Y2InAs3 (P-6m2)

Y2InAs3 was modelled from Y2GaAs3 (P-6m2; itself a randomly generated crystal) by replacing Ga by In.

PBEsol: plane-wave DFT (GPAW), gave the structure
PET-MAD-S 1.6: machine-learned potential, relaxed for itself

Computing times, on virtual CPUs of a shared server
Method | k-points | One run
PBEsol (GPAW) | 12×12×4 | 2.4 min on 2 CPUs
PET-MAD-S 1.6 | n/a | under 1 s on 1 CPU
One run is the wall time to compute the 6-atom cell from scratch, at fixed geometry with those k-points, plus any analysis of its bands, orbitals and charges, which differs between methods.

A machine-learned potential finds that this structure, once disturbed, distorts and gains at least 59 meV per atom. The density of states is a broadened average over interpolated bands, and can be 20% or more from the value at the Fermi level itself.

The crystal is hexagonal (P-6m2). Its primitive cell in POSCAR format:
Y2InAs3
1.0
4.019 0 0
-2.0095 3.4805 0
0 0 10.2549
In As Y
1 3 2
Direct
0.6667 0.3333 0.5
0 0 0
0.3333 0.6667 0.336
0.3333 0.6667 0.664
0.6667 0.3333 0.1722
0.6667 0.3333 0.8278

Method | Formation energy (eV/atom) | Volume per atom (Å³) | Density of states at E_F (states/eV per atom)
PBEsol | −0.899 | 23.91 | 0.22
PET-MAD-S 1.6 | −1.074 | 24.72 | n/a

It has no band gap in PBEsol, and the states at the Fermi level are mainly As p and Y d.

At 0 K, PET-MAD-S 1.6 finds it unstable against strain.